Relaxed surfaces of GaAsSnO6 (P312)

Miller indices refer to the conventional cell with roughly a = 4.9 Å, c = 4.4 Å. A slab's termination, or an adsorbate's site, needn't be the most stable one. Unless it was free, the lattice is the bulk crystal's, which may come from another functional.

A (10-11) slab (4 As, 4 Ga, 24 O and 4 Sn atoms), relaxed in r2SCAN with the first 15 atoms held:
36
Lattice="4.8962 0 0 2.4481 6.1232 0 0 0 25.7818" pbc="T T F"
Ga 2.448 5.395 10.825
O 3.372 3.707 11.105
Sn 2.448 1.844 11.335
O 4.098 6.054 11.618
As 4.896 4.416 11.845
O 5.621 2.749 12.103
O 6.42 5.185 12.524
O 3.247 1.64 13.258
O 4.171 4.227 13.522
Ga 4.896 2.459 13.884
O 0.924 0.77 14.164
Sn 2.448 5.031 14.394
O 1.65 3.118 14.677
As 2.448 1.48 14.904
O 5.621 5.936 15.162
O 0.866 1.3 7.179
O 6.427 4.014 7.327
Ga 2.262 2.385 7.833
O 3.317 0.552 7.968
O 4.004 2.888 8.393
Sn 4.956 4.784 8.354
As 4.858 1.187 8.653
O 3.162 5.602 9.023
O 1.456 1.999 9.537
O 5.703 4.553 10.249
O 4.13 1.011 10.407
O 3.971 2.267 15.573
O 3.358 4.815 16.265
O 1.747 1.333 16.616
Ga 4.996 5.749 17.108
Sn 4.871 2.091 17.366
O 5.941 3.982 17.58
O 4.165 0.233 17.84
As 2.712 4.559 17.873
O 3.321 2.969 18.315
O 3.908 5.486 18.677

A (11-20) slab (5 As, 5 Ga, 30 O and 5 Sn atoms), relaxed in r2SCAN:
45
Lattice="4.4175 0 0 0 8.4804 0 0 0 25.9211" pbc="T T F"
O 1.384 7.148 7.042
O 0.673 4.211 7.125
O 0.986 1.665 7.251
Ga 0.399 5.861 7.903
Sn 2.05 0.12 8.146
As 0.124 2.912 8.136
O 3.399 1.486 8.796
O 3.306 4.079 8.77
O 3.538 7.013 8.867
O 1.013 2.772 9.66
O 1.085 5.735 9.699
O 1.037 8.407 9.88
Ga 4.354 1.364 10.529
Sn 2.251 4.206 10.518
As 0.001 7.005 10.478
O 3.366 8.335 11.211
O 3.412 5.726 11.289
O 3.376 2.727 11.455
O 1.019 6.972 12.03
O 1.011 1.473 12.163
O 1.021 4.127 12.234
As 0 2.78 12.961
Ga 0 5.616 12.961
Sn 2.209 8.425 12.961
O 3.396 4.127 13.687
O 3.407 1.473 13.758
O 3.399 6.972 13.892
O 1.041 2.727 14.466
O 1.005 5.726 14.632
O 1.051 8.335 14.71
Ga 0.064 1.364 15.392
Sn 2.167 4.206 15.403
As 4.417 7.005 15.443
O 3.381 8.407 16.041
O 3.332 5.735 16.222
O 3.404 2.772 16.261
O 1.018 1.486 17.125
O 0.879 7.013 17.054
O 1.111 4.079 17.151
Sn 2.368 0.12 17.775
As 4.294 2.912 17.785
Ga 4.019 5.861 18.018
O 3.431 1.665 18.67
O 3.744 4.211 18.796
O 3.033 7.148 18.879

A (10-12) slab (6 As, 6 Ga, 36 O and 6 Sn atoms), relaxed in r2SCAN with the first 20 atoms held:
54
Lattice="4.8962 0 0 0 9.562 0 0 0 25.8913" pbc="T T F"
O 1.723 4.619 10.916
O 0.725 9.474 11.058
As 0 1.575 11.347
O 4.098 3.199 11.655
O 3.247 8.054 11.797
Sn 0 5.102 12
O 1.524 2.085 12.236
O 0.924 6.94 12.378
Ga 0 8.629 12.653
O 4.171 0.859 12.875
O 3.173 5.714 13.017
As 2.448 7.376 13.306
O 1.65 9.001 13.614
O 0.798 4.294 13.756
Sn 2.448 1.341 13.959
O 3.972 7.887 14.195
O 3.372 3.18 14.337
Ga 2.448 4.869 14.612
O 1.723 6.66 14.833
O 0.725 1.953 14.976
O 0.324 7.918 6.859
O 4.515 1.284 7.288
O 3.303 5.826 7.828
As 0.215 9.306 7.799
Sn 4.835 3.093 8.31
O 0.947 4.86 8.259
O 1.748 0.105 8.397
Ga 4.873 6.623 8.398
O 3.031 3.543 9.022
O 4.169 8.466 9.021
As 2.499 5.369 9.317
O 1.609 6.965 9.49
O 0.825 2.224 9.862
Sn 2.45 8.848 10.113
O 4.013 5.786 10.214
O 3.411 1.166 10.369
Ga 2.453 2.849 10.763
As 4.883 3.605 15.252
O 4.068 5.205 15.571
O 3.216 0.601 15.722
Sn 0.026 7.16 15.957
O 1.498 4.148 16.114
O 0.971 9.014 16.422
Ga 4.865 1.071 16.661
O 4.247 2.953 16.847
O 3.201 7.649 16.907
As 2.494 9.285 17.432
O 0.604 6.277 17.599
Sn 2.442 3.322 17.689
O 1.548 1.552 17.764
O 3.87 0.468 18.14
Ga 2.245 6.605 18.261
O 2.769 4.894 18.771
O 1.946 8.384 18.858

A (11-22) slab (7 As, 7 Ga, 42 O and 7 Sn atoms), relaxed in r2SCAN:
63
Lattice="6.5944 0 0 0 8.4804 0 0 0 26.6121" pbc="T T F"
O 0.984 0.128 7.184
O 3.179 7.03 7.934
O 3.025 1.506 8.086
Ga 1.378 7.101 8.343
As 1.34 1.252 8.433
O 5.888 1.431 8.541
Sn 4.409 8.467 8.464
O 5.937 6.942 8.632
O 5.551 4.335 8.743
O 1.214 2.8 9.337
O 1.211 5.576 9.495
O 1.349 0.046 9.731
Ga 5.839 2.846 9.819
As 5.861 5.605 9.865
Sn 2.599 4.236 10.135
O 4.023 5.724 10.252
O 3.948 2.718 10.365
O 3.955 0.083 10.469
O 6.072 4.303 11.224
O 6.021 6.919 11.232
O 5.919 1.497 11.333
Ga 4.124 7.054 11.65
As 4.116 1.429 11.667
Sn 0.759 8.476 11.688
O 2.271 1.47 11.915
O 2.179 6.947 12.002
O 2.1 4.312 12.089
O 4.274 0.073 12.912
O 4.196 2.713 12.957
O 4.097 5.702 13.03
Ga 2.283 2.804 13.306
Sn 5.58 4.247 13.306
As 2.283 5.687 13.306
O 0.469 5.702 13.582
O 0.292 0.073 13.7
O 0.37 2.713 13.655
O 2.467 4.312 14.523
O 2.387 6.947 14.61
O 2.296 1.47 14.697
As 0.45 1.429 14.945
Sn 3.807 8.476 14.924
Ga 0.442 7.054 14.962
O 5.242 1.497 15.279
O 5.089 4.303 15.388
O 5.14 6.919 15.381
O 0.612 0.083 16.143
O 0.619 2.718 16.247
O 0.543 5.724 16.36
Sn 1.968 4.236 16.477
As 5.299 5.605 16.748
Ga 5.322 2.846 16.793
O 3.217 0.046 16.881
O 3.355 5.576 17.117
O 3.352 2.8 17.275
O 5.61 4.335 17.869
O 5.224 6.942 17.98
O 5.273 1.431 18.071
Sn 0.157 8.467 18.148
As 3.226 1.252 18.179
Ga 3.188 7.101 18.269
O 1.541 1.506 18.526
O 1.388 7.03 18.678
O 3.582 0.128 19.428

A (2-1-12) slab (7 As, 7 Ga, 42 O and 7 Sn atoms), relaxed in r2SCAN:
63
Lattice="6.5944 0 0 0 8.4804 0 0 0 27.6818" pbc="T T F"
O 5.843 0.072 8.22
O 2.014 7.802 8.353
O 6.45 5.772 8.553
O 2.591 1.677 8.74
Ga 0.791 1.087 8.759
O 6.401 2.677 8.834
Sn 4.068 0.341 8.991
As 1.3 6.449 9.041
O 2.52 5.274 9.061
O 4.664 4.081 10.219
Ga 5.74 5.634 10.342
O 4.416 7.058 10.347
O 4.613 1.578 10.471
As 5.997 2.766 10.512
O 0.712 6.913 10.644
O 0.585 1.301 10.748
Sn 2.646 4.104 10.673
O 0.57 4.129 10.828
O 2.879 8.37 11.88
O 2.791 5.719 11.967
O 2.715 2.666 12.075
As 4.089 7.022 12.155
Sn 0.818 8.385 12.198
Ga 4.196 1.379 12.287
O 5.355 5.723 12.328
O 5.524 2.784 12.356
O 5.339 8.325 12.47
O 1.008 1.461 13.604
O 1.068 4.111 13.592
O 0.909 6.968 13.72
As 2.283 2.759 13.841
Sn 5.58 4.24 13.841
Ga 2.283 5.606 13.841
O 3.657 6.968 13.962
O 3.559 1.461 14.078
O 3.498 4.111 14.09
O 5.822 8.325 15.212
O 5.637 2.784 15.326
Ga 0.371 1.379 15.395
O 5.805 5.723 15.354
As 0.477 7.022 15.527
Sn 3.748 8.385 15.484
O 1.851 2.666 15.607
O 1.775 5.719 15.715
O 1.687 8.37 15.802
O 3.981 1.301 16.934
O 3.996 4.129 16.854
Sn 1.92 4.104 17.009
O 3.854 6.913 17.037
O 6.547 1.578 17.21
As 5.163 2.766 17.17
Ga 5.42 5.634 17.34
O 0.15 7.058 17.335
O 6.497 4.081 17.462
O 2.046 5.274 18.621
As 3.266 6.449 18.641
Sn 0.498 0.341 18.691
O 4.76 2.677 18.848
Ga 3.775 1.087 18.923
O 1.975 1.677 18.942
O 4.711 5.772 19.129
O 2.552 7.802 19.329
O 5.317 0.072 19.462
